Relaxed structures: P63/mmc Zr(0001) on P-3m1 Sc2C(0001)

1 cell of Zr(0001) on 1 of Sc2C(0001), with [1-210] along [11-20]; the film is strained by +2.6% and +2.6% in the plane and −1.7% along its normal. The learned potential PET-MAD placed the film on the substrate, for up to three pairs of terminations. DFT then relaxed up to 6 Å on each side of the interface, with the rest of the substrate held and the rest of the film rigid, and the same atoms of each slab alone.

The slab of P-3m1 Sc2C(0001) alone (3 C and 6 Sc atoms), relaxed in r2SCAN+rVV10:
9
Lattice="3.3222 0 0 -1.6611 2.8771 0 0 0 26.88" pbc="T T F"
Sc 1.676 0.951 6.781
C -1.648 2.87 7.945
Sc 0.016 1.912 9.214
Sc 1.661 0.959 12.236
C 0 0 13.47
Sc 0 1.918 14.705
Sc 1.663 2.803 17.676
C 0 1.84 19.005
Sc 1.665 0.878 20.102
